Relaxed structures from a DFT study of O on As's site at the Ga core of the 90° Shockley partial in GaAs (F-43m)

They can include metastable forms and reference structures, such as a clean host or a free molecule. Learned potentials proposed many of the starting structures, and made any amorphous part.

The defect in the dipole's cell (As287Ga288O, net moment 1 μB), relaxed in r2SCAN:
576
Lattice="19.6274 -19.6999 0.0151 21.968 19.6999 -0.0305 0 0 16.0337" pbc="T T T"
Ga 22.723 -15.993 0.009
As 15.676 -13.525 0.013
As 22.625 -13.538 0.008
Ga 17.999 -12.708 0.013
Ga 24.909 -12.687 0.007
As 10.974 -10.242 0.029
As 17.967 -10.248 0.015
As 24.883 -10.244 0.007
Ga 13.297 -9.38 0.025
Ga 20.288 -9.435 0.011
As 20.321 -6.978 0.015
As 27.205 -6.997 0.006
As 13.329 -6.883 0.025
Ga 22.639 -6.156 0.011
Ga 29.506 -6.194 0.02
Ga 8.595 -6.112 0.019
Ga 15.695 -6.136 0.018
As 8.503 -3.655 0.021
As 15.83 -3.681 0.009
As 22.751 -3.7 0.015
As 29.552 -3.743 0.012
Ga 3.817 -2.864 0.016
Ga 18.186 -2.864 0.017
Ga 25.068 -2.866 0.004
As 25.395 -0.422 -0.009
Ga 1.107 0.417 0.013
Ga 7.839 0.425 0.01
Ga 20.799 0.42 0.021
As 28.152 2.84 -0.006
As 35.442 2.828 -0.001
As 21.127 2.865 0.01
Ga 23.468 3.7 0.007
Ga 37.749 3.715 -0.014
Ga 16.672 3.773 -0.004
As 30.595 6.093 0.026
As 16.721 6.199 0.004
As 23.579 6.158 0.005
Ga 19.015 6.998 -0.001
Ga 25.911 6.976 0.009
Ga 32.928 6.958 0
As 12.136 9.407 -0.013
As 19.029 9.441 0.002
As 25.947 9.439 0.002
Ga 14.433 10.203 0.024
Ga 21.326 10.267 -0.005
Ga 28.273 10.263 0.011
As 21.285 12.721 -0.011
As 28.248 12.729 -0.004
Ga 16.689 13.463 -0.012
Ga 23.587 13.546 -0.012
As 23.48 16.001 -0.023
Ga 18.853 16.798 -0.022
As 3.451 -0.413 0.063
As 18.451 -0.416 0.054
Ga 14.01 0.651 0.131
Ga 30.561 3.593 0.073
As 14.406 12.64 0.061
Ga 31.861 -3.015 0.188
Ga 11.66 0.868 0.624
As 32.405 -0.623 0.661
As 34.701 -0.614 1.725
As 12.221 -3.407 1.929
As 28.738 -0.464 1.948
As 10.972 2.864 1.89
As 16.982 -16.813 2.007
Ga 19.285 -15.983 2.013
As 19.17 -13.53 2.013
As 26.054 -13.526 1.997
Ga 14.463 -12.739 2.017
Ga 21.475 -12.712 2.01
As 14.461 -10.251 2.018
As 21.441 -10.259 2.011
As 28.313 -10.275 1.993
Ga 30.618 -9.51 2.002
Ga 9.817 -9.372 2.037
Ga 16.798 -9.431 2.022
Ga 23.744 -9.434 2.011
As 30.606 -7.085 2.007
As 16.837 -6.962 2.031
As 23.771 -6.984 2.012
As 9.825 -6.865 2.03
Ga 19.176 -6.154 2.021
Ga 26.078 -6.175 2.006
Ga 12.148 -5.963 2.01
As 5.038 -3.666 2.029
As 19.295 -3.695 2.032
As 26.165 -3.72 2.005
Ga 35.101 -3.029 1.994
Ga 21.633 -2.865 2.018
Ga 28.47 -2.923 2.014
Ga 14.675 -2.805 1.977
As 21.91 -0.414 2.021
Ga 24.255 0.426 1.98
Ga 39.289 0.434 1.97
As 4.247 2.875 1.998
As 17.688 2.863 2.015
As 24.621 2.872 2.008
Ga 34.143 3.57 2.001
Ga 6.512 3.731 1.974
Ga 20.007 3.69 2.018
Ga 27.001 3.677 2.01
Ga 13.208 3.792 1.978
As 20.121 6.146 2.008
As 27.082 6.148 2.012
As 34.094 6.076 1.994
As 13.268 6.213 2
Ga 29.435 6.945 2.037
Ga 8.71 6.992 1.95
Ga 15.573 6.971 2.012
Ga 22.434 6.983 2.009
As 15.581 9.407 2.023
As 22.473 9.442 2.003
As 29.465 9.442 2.016
Ga 17.871 10.234 2.008
Ga 24.788 10.273 2.005
As 17.834 12.681 2.003
As 24.765 12.735 1.997
Ga 20.118 13.52 1.995
Ga 27.084 13.574 2.006
As 20.012 15.974 1.98
Ga 22.29 16.816 1.979
As 21.973 19.274 1.982
Ga 32.891 -6.301 2.105
Ga 7.363 -2.793 2.079
As 14.985 -0.381 2.118
Ga 4.635 0.428 2.056
Ga 17.355 0.421 2.083
As 31.696 2.762 2.123
As 32.852 -3.872 2.213
As 7.023 -0.347 2.155
Ga 31.001 0.382 2.399
As 38.085 -0.428 3.903
Ga 27.638 0.395 3.925
Ga 35.698 0.412 3.852
As 9.866 6.198 3.94
As 20.443 -16.822 4.014
Ga 22.732 -15.991 4.016
As 15.672 -13.537 4.015
As 22.62 -13.542 4.013
Ga 17.996 -12.716 4.015
Ga 24.913 -12.726 4.008
As 10.977 -10.253 4.03
As 17.971 -10.257 4.018
As 24.869 -10.281 4.01
Ga 27.166 -9.486 4
Ga 13.296 -9.377 4.01
Ga 20.291 -9.44 4.015
As 27.161 -7.053 4.01
As 20.328 -6.983 4.018
As 13.321 -6.876 4
Ga 29.469 -6.334 4.012
Ga 22.644 -6.156 4.014
Ga 15.681 -6.099 4.03
Ga 8.699 -5.938 4.04
As 29.454 -3.921 4.002
As 36.238 -3.768 4.016
As 22.759 -3.702 4.014
As 15.762 -3.631 4.043
As 8.774 -3.398 4.048
Ga 3.793 -2.88 4.019
Ga 18.147 -2.856 4.032
Ga 25.076 -2.878 4.007
Ga 11.351 -2.465 4.049
As 3.454 -0.425 4.012
As 25.329 -0.423 3.995
Ga 1.136 0.423 3.992
Ga 20.813 0.422 4.041
As 14.206 2.788 3.973
As 28.14 2.826 4.034
As 7.617 2.927 3.99
As 21.14 2.87 4.017
As 35.413 2.857 3.985
Ga 16.528 3.636 4.01
Ga 23.48 3.707 4.01
Ga 37.749 3.702 3.972
Ga 9.874 3.766 3.967
As 16.659 6.102 4.014
As 23.594 6.17 4.01
Ga 18.965 6.941 4.01
Ga 32.934 6.946 4.007
Ga 12.147 7.011 4.002
Ga 25.928 6.999 4.01
As 12.131 9.436 4.008
As 19.006 9.397 4.007
As 25.977 9.473 4.006
Ga 14.442 10.189 4.033
Ga 21.305 10.242 4.006
Ga 28.311 10.323 4.011
As 21.273 12.7 3.999
As 28.328 12.818 4.003
Ga 16.689 13.481 4.011
Ga 23.574 13.53 3.997
As 23.464 15.986 3.984
Ga 18.853 16.818 3.972
As 18.451 -0.409 4.085
Ga 13.714 0.281 4.139
Ga 30.564 3.604 4.121
As 30.592 6.097 4.068
As 14.425 12.617 4.066
Ga 31.667 -3.048 4.218
Ga 8.203 0.529 4.184
O 11.903 -0.553 4.262
As 31.144 -0.643 4.728
Ga 10.498 0.395 5.232
As 28.859 -0.621 5.782
As 34.791 -0.478 5.899
Ga 39.25 0.422 5.92
As 10.991 2.803 5.886
As 16.958 -16.821 6.011
Ga 19.271 -15.995 6.015
As 19.16 -13.539 6.021
As 26.056 -13.524 6.014
Ga 14.502 -12.696 6.019
Ga 21.468 -12.721 6.019
As 21.433 -10.266 6.021
As 28.316 -10.276 6.001
As 14.48 -10.224 6.01
Ga 30.614 -9.486 6.03
Ga 9.815 -9.384 6.032
Ga 16.814 -9.42 6.019
Ga 23.736 -9.444 6.012
As 30.605 -7.058 6.039
As 16.854 -6.959 6.017
As 23.76 -6.995 6.019
As 9.826 -6.886 6.035
Ga 19.19 -6.151 6.021
Ga 26.067 -6.204 6.017
Ga 12.166 -6.039 6.014
As 26.132 -3.758 6.021
As 5.016 -3.689 6.015
As 19.315 -3.696 6.019
Ga 28.433 -3.026 5.993
Ga 21.653 -2.865 6.02
Ga 35.08 -2.943 6.001
Ga 7.325 -2.8 6.004
As 6.831 -0.379 6.027
As 21.96 -0.416 6.023
Ga 4.527 0.424 6.019
Ga 24.292 0.433 6.017
As 4.245 2.88 6.002
As 17.674 2.86 6.018
As 24.614 2.88 6.019
Ga 6.517 3.732 6.005
Ga 13.232 3.725 5.979
Ga 20 3.686 6.013
Ga 26.976 3.695 6.013
Ga 34.228 3.687 6.029
As 20.117 6.144 6.014
As 13.257 6.165 5.996
As 27.075 6.161 6.019
As 34.151 6.155 6.009
Ga 8.719 6.984 5.96
Ga 15.559 6.951 6.017
Ga 22.432 6.976 6.011
Ga 29.419 6.976 6.044
As 15.578 9.389 6.031
As 22.47 9.435 6.01
As 29.456 9.458 6.022
Ga 17.87 10.218 6.009
Ga 24.786 10.263 6.009
As 17.842 12.664 6.002
As 24.758 12.723 6
Ga 20.119 13.528 5.998
Ga 27.074 13.556 5.999
As 20.012 15.987 5.98
Ga 22.293 16.827 5.984
As 21.978 19.287 5.956
Ga 32.902 -6.296 6.079
As 32.87 -3.865 6.144
As 12.25 -3.537 6.072
Ga 14.654 -2.796 6.105
Ga 17.266 0.425 6.071
As 31.904 2.819 6.133
As 14.855 -0.346 6.207
Ga 32.553 0.428 6.403
As 10.228 -0.409 7.632
Ga 27.904 0.408 7.944
Ga 35.924 0.385 7.873
Ga 9.891 3.716 7.901
As 9.855 6.162 7.946
As 20.435 -16.823 8.019
Ga 22.726 -15.994 8.018
As 15.676 -13.526 8.027
As 22.626 -13.538 8.02
Ga 17.998 -12.707 8.027
Ga 24.911 -12.685 8.004
As 10.978 -10.244 8.04
As 17.969 -10.246 8.028
As 24.883 -10.242 8.014
Ga 13.309 -9.407 8.019
Ga 20.29 -9.432 8.026
Ga 27.189 -9.443 8.006
As 20.328 -6.974 8.03
As 27.206 -6.996 8.022
As 13.351 -6.928 8
Ga 22.648 -6.151 8.027
Ga 29.51 -6.199 8.04
Ga 8.593 -6.116 8.044
Ga 15.706 -6.146 8.029
As 36.236 -3.796 7.985
As 8.502 -3.663 8.037
As 15.849 -3.693 8.042
As 22.77 -3.691 8.027
As 29.561 -3.744 8.038
Ga 3.819 -2.861 8.026
Ga 18.201 -2.867 8.032
Ga 25.096 -2.866 8.027
Ga 10.812 -2.781 7.975
As 18.503 -0.421 8.012
As 25.502 -0.423 7.956
As 38.226 -0.435 7.956
Ga 1.126 0.419 8.015
Ga 7.939 0.402 8.038
Ga 20.837 0.419 8.01
As 35.441 2.826 8.012
As 7.635 2.873 7.996
As 21.134 2.867 8.019
As 28.184 2.854 7.993
As 14.36 2.998 8.011
Ga 23.472 3.702 8.022
Ga 37.749 3.713 7.999
Ga 16.639 3.754 8.027
As 30.599 6.11 8.04
As 16.712 6.186 8.026
As 23.58 6.159 8.02
Ga 12.137 6.98 7.996
Ga 19.006 6.993 8.02
Ga 25.913 6.973 8.026
Ga 32.935 6.962 8.015
As 12.132 9.409 8.007
As 19.026 9.438 8.019
As 25.946 9.436 8.018
Ga 14.434 10.191 8.033
Ga 21.323 10.267 8.013
Ga 28.271 10.261 8.029
As 21.285 12.722 8.005
As 28.246 12.726 8.013
Ga 16.69 13.462 7.999
Ga 23.587 13.548 8.004
As 23.481 16.004 7.991
Ga 18.854 16.8 7.986
As 3.479 -0.408 8.053
Ga 30.587 3.621 8.088
As 14.412 12.624 8.064
Ga 31.877 -3.026 8.201
Ga 13.883 0.619 8.304
As 32.438 -0.633 8.661
Ga 11.652 0.599 9.322
As 34.715 -0.622 9.745
As 12.245 -3.581 9.905
As 10.974 2.915 9.913
Ga 8.713 6.991 9.947
As 16.978 -16.81 10.023
Ga 19.284 -15.982 10.025
As 19.17 -13.528 10.028
As 26.047 -13.502 9.998
Ga 14.467 -12.737 10.034
Ga 21.476 -12.71 10.024
As 14.464 -10.252 10.032
As 21.442 -10.255 10.028
As 28.313 -10.274 10.002
Ga 30.614 -9.499 10.021
Ga 16.802 -9.435 10.038
Ga 23.746 -9.43 10.024
As 30.603 -7.073 10.035
As 16.844 -6.968 10.046
As 23.776 -6.978 10.029
As 9.826 -6.899 10.041
Ga 19.182 -6.153 10.037
Ga 26.084 -6.166 10.027
Ga 12.175 -6.059 9.979
As 5.025 -3.67 10.044
As 19.316 -3.693 10.045
As 26.185 -3.71 10.033
Ga 35.116 -3.038 10.004
Ga 21.655 -2.859 10.033
Ga 14.685 -2.813 10.012
As 28.81 -0.457 10.015
As 21.974 -0.411 10.007
Ga 24.342 0.418 9.98
Ga 39.279 0.435 9.974
As 4.239 2.874 10.008
As 17.72 2.868 10.025
As 24.639 2.869 10.014
Ga 34.146 3.577 10.016
Ga 20.024 3.699 10.028
Ga 27.017 3.66 10.033
Ga 6.489 3.763 9.966
Ga 13.211 3.822 9.983
As 27.088 6.134 10.023
As 34.1 6.081 10.01
As 13.272 6.238 10.019
As 20.131 6.154 10.023
Ga 15.577 6.986 10.028
Ga 22.44 6.986 10.025
As 15.584 9.419 10.041
As 22.473 9.445 10.02
As 29.461 9.43 10.032
Ga 17.873 10.242 10.023
Ga 24.788 10.272 10.021
As 17.834 12.689 10.018
As 24.761 12.733 10.013
Ga 20.118 13.526 10.009
Ga 27.078 13.569 10.019
As 20.009 15.98 9.993
Ga 22.288 16.82 9.991
As 21.971 19.279 9.979
Ga 9.813 -9.392 10.052
Ga 32.9 -6.325 10.107
Ga 28.497 -2.913 10.053
Ga 7.344 -2.798 10.078
As 15.214 -0.404 10.076
Ga 4.645 0.426 10.056
Ga 17.5 0.413 10.055
As 31.71 2.784 10.13
Ga 29.436 6.939 10.057
As 32.881 -3.909 10.202
As 7.027 -0.343 10.168
Ga 31.105 0.391 10.411
As 11.767 -0.379 11.634
As 38.089 -0.426 11.919
Ga 35.698 0.411 11.882
Ga 9.854 3.803 11.932
As 20.437 -16.82 12.028
Ga 22.726 -15.989 12.028
As 15.67 -13.532 12.038
As 22.62 -13.539 12.028
Ga 17.996 -12.716 12.034
Ga 24.91 -12.712 12.019
As 10.979 -10.262 12.048
As 17.97 -10.256 12.039
As 24.872 -10.269 12.026
Ga 27.171 -9.476 12.014
Ga 13.3 -9.388 12.033
Ga 20.291 -9.437 12.034
As 20.328 -6.979 12.039
As 27.17 -7.039 12.03
As 13.323 -6.899 12.018
Ga 29.471 -6.285 12.038
Ga 22.646 -6.152 12.035
Ga 15.682 -6.117 12.046
Ga 8.669 -6.003 12.049
As 29.49 -3.871 12.05
As 36.24 -3.766 12.038
As 22.769 -3.696 12.036
Ga 3.782 -2.876 12.033
Ga 18.169 -2.854 12.044
Ga 25.088 -2.871 12.039
Ga 11.181 -2.758 11.952
As 3.437 -0.421 12.008
As 25.364 -0.421 12.024
Ga 1.121 0.424 11.998
Ga 14.055 0.41 12.044
Ga 20.878 0.419 12.043
Ga 27.703 0.366 12.044
As 14.29 2.876 11.969
As 21.16 2.87 12.025
As 35.409 2.857 12.005
As 7.565 3.014 11.998
Ga 16.588 3.688 12.019
Ga 23.495 3.699 12.024
Ga 37.744 3.704 11.993
As 16.686 6.14 12.029
As 9.852 6.23 11.956
As 23.599 6.162 12.023
Ga 32.934 6.942 12.026
Ga 12.14 7.025 12.016
Ga 18.986 6.963 12.025
Ga 25.93 6.986 12.024
As 12.131 9.448 12.026
As 19.014 9.415 12.023
As 25.97 9.458 12.02
Ga 21.311 10.252 12.023
Ga 28.301 10.299 12.028
As 21.273 12.707 12.015
As 28.305 12.785 12.018
Ga 16.689 13.485 12.029
Ga 23.573 13.534 12.013
As 23.456 15.988 12.001
Ga 18.853 16.821 11.99
As 15.785 -3.652 12.053
As 8.696 -3.492 12.051
As 18.538 -0.413 12.085
As 28.146 2.817 12.06
Ga 30.564 3.596 12.141
As 30.594 6.09 12.086
Ga 14.442 10.199 12.053
As 14.424 12.623 12.087
Ga 31.741 -3.033 12.19
Ga 8.02 0.623 12.244
As 31.331 -0.664 12.602
Ga 10.261 0.601 13.237
As 28.912 -0.535 13.946
Ga 39.249 0.421 13.941
As 10.945 2.903 13.917
As 16.956 -16.821 14.03
Ga 19.27 -15.995 14.035
As 19.161 -13.538 14.04
As 26.043 -13.496 14.039
Ga 14.496 -12.691 14.046
Ga 21.47 -12.72 14.037
As 21.435 -10.265 14.04
As 28.315 -10.264 14.022
As 14.473 -10.213 14.046
Ga 30.614 -9.476 14.047
Ga 9.813 -9.393 14.05
Ga 16.811 -9.421 14.041
Ga 23.739 -9.441 14.033
As 16.847 -6.961 14.042
As 23.764 -6.991 14.04
Ga 19.184 -6.15 14.043
Ga 26.071 -6.187 14.036
Ga 12.171 -6.051 14.041
As 4.999 -3.699 14.031
As 19.312 -3.694 14.042
As 26.153 -3.742 14.047
As 12.235 -3.562 14.043
Ga 21.65 -2.864 14.039
Ga 28.439 -2.915 14.022
Ga 35.085 -2.942 14.029
Ga 7.301 -2.81 14.028
As 34.833 -0.476 13.95
Ga 4.449 0.419 14.046
Ga 24.276 0.426 14.04
As 4.225 2.881 14.022
As 17.706 2.868 14.026
As 24.615 2.874 14.04
Ga 13.235 3.726 13.974
Ga 20.024 3.689 14.025
Ga 26.98 3.694 14.038
Ga 6.482 3.77 14.023
As 20.128 6.147 14.028
As 13.259 6.169 14.004
As 27.073 6.158 14.037
As 34.147 6.151 14.03
Ga 8.711 6.998 13.978
Ga 15.56 6.963 14.031
Ga 22.441 6.975 14.026
As 22.472 9.434 14.025
As 29.455 9.448 14.04
Ga 17.872 10.223 14.027
Ga 24.786 10.258 14.024
As 17.841 12.668 14.023
As 24.752 12.717 14.016
Ga 20.118 13.531 14.017
Ga 27.067 13.546 14.015
As 20.009 15.989 14.002
Ga 22.29 16.828 14.004
As 21.979 19.289 13.973
As 30.606 -7.048 14.056
As 9.826 -6.899 14.051
Ga 32.902 -6.282 14.103
Ga 14.651 -2.802 14.077
As 6.725 -0.398 14.058
As 14.992 -0.356 14.149
As 21.944 -0.415 14.061
Ga 17.364 0.423 14.074
Ga 34.216 3.681 14.05
Ga 29.419 6.966 14.063
As 15.578 9.401 14.053
As 32.872 -3.854 14.165
As 31.896 2.8 14.152
Ga 32.574 0.408 14.378
As 10.075 -0.449 15.513
Ga 10.817 -2.779 15.94
Ga 27.765 0.392 15.92
Ga 35.948 0.393 15.911
Ga 9.868 3.766 15.936
As 20.433 -16.824 16.042
Ga 27.188 -9.443 16.028
As 36.234 -3.796 16.016
As 38.242 -0.436 15.988
As 7.62 2.892 15.999
As 14.388 3.042 16.015
As 9.848 6.195 15.978
Ga 12.144 6.977 16.01
